Relaxed crystal structures

LiAlSe2 (P3m1), relaxed in PBE:
{"group": "P3m1", "cell": {"a": 4, "c": 7.243}, "sites": [["Li", "1a", 0, 0, 0], ["Al", "1b", "1/3", "2/3", 0.6018], ["Se", "1b", "1/3", "2/3", 0.9178], ["Se", "1c", "2/3", "1/3", 0.4542]]}

NaGeAsS (P3m1), relaxed in r2SCAN:
{"group": "P3m1", "cell": {"a": 3.938, "c": 7.045}, "sites": [["Na", "1a", 0, 0, 0], ["Ge", "1b", "1/3", "2/3", 0.5077], ["S", "1b", "1/3", "2/3", 0.8095], ["As", "1c", "2/3", "1/3", 0.3518]]}

KSnAsS (P3m1), relaxed in r2SCAN:
{"group": "P3m1", "cell": {"a": 4.225, "c": 7.864}, "sites": [["K", "1a", 0, 0, 0], ["Sn", "1b", "1/3", "2/3", 0.4888], ["S", "1b", "1/3", "2/3", 0.782], ["As", "1c", "2/3", "1/3", 0.3383]]}

NaNbSeS (P3m1), relaxed in r2SCAN:
{"group": "P3m1", "cell": {"a": 3.487, "c": 7.304}, "sites": [["Na", "1a", 0, 0, 0], ["S", "1b", "1/3", "2/3", 0.7364], ["Se", "1b", "1/3", "2/3", 0.2987], ["Nb", "1c", "2/3", "1/3", 0.5279]]}

NaTaSeS (P3m1), relaxed in r2SCAN:
{"group": "P3m1", "cell": {"a": 3.461, "c": 7.325}, "sites": [["Na", "1a", 0, 0, 0], ["S", "1b", "1/3", "2/3", 0.7354], ["Se", "1b", "1/3", "2/3", 0.2989], ["Ta", "1c", "2/3", "1/3", 0.5276]]}

NaRhSeS (P3m1), relaxed in r2SCAN:
{"group": "P3m1", "cell": {"a": 3.687, "c": 6.489}, "sites": [["S", "1a", 0, 0, 0], ["Rh", "1b", "1/3", "2/3", 0.1831], ["Na", "1b", "1/3", "2/3", 0.707], ["Se", "1c", "2/3", "1/3", 0.3807]]}

NaIrSeS (P3m1), relaxed in r2SCAN:
{"group": "P3m1", "cell": {"a": 3.724, "c": 6.415}, "sites": [["S", "1a", 0, 0, 0], ["Ir", "1b", "1/3", "2/3", 0.1794], ["Na", "1b", "1/3", "2/3", 0.702], ["Se", "1c", "2/3", "1/3", 0.3751]]}

LiRhSeS (P3m1), relaxed in PBE:
{"group": "P3m1", "cell": {"a": 3.688, "c": 5.826}, "sites": [["S", "1a", 0, 0, 0], ["Rh", "1b", "1/3", "2/3", 0.2048], ["Li", "1b", "1/3", "2/3", 0.7365], ["Se", "1c", "2/3", "1/3", 0.4262]]}

KRhSeS (P3m1), relaxed in PBE:
{"group": "P3m1", "cell": {"a": 3.784, "c": 7.146}, "sites": [["S", "1a", 0, 0, 0], ["Rh", "1b", "1/3", "2/3", 0.1583], ["K", "1b", "1/3", "2/3", 0.6805], ["Se", "1c", "2/3", "1/3", 0.3303]]}

KIrSeS (P3m1), relaxed in r2SCAN:
{"group": "P3m1", "cell": {"a": 3.769, "c": 7.076}, "sites": [["S", "1a", 0, 0, 0], ["Ir", "1b", "1/3", "2/3", 0.1592], ["K", "1b", "1/3", "2/3", 0.6799], ["Se", "1c", "2/3", "1/3", 0.3326]]}

RbIrSeS (P3m1), relaxed in r2SCAN:
{"group": "P3m1", "cell": {"a": 3.789, "c": 7.383}, "sites": [["S", "1a", 0, 0, 0], ["Ir", "1b", "1/3", "2/3", 0.151], ["Rb", "1b", "1/3", "2/3", 0.6716], ["Se", "1c", "2/3", "1/3", 0.3158]]}
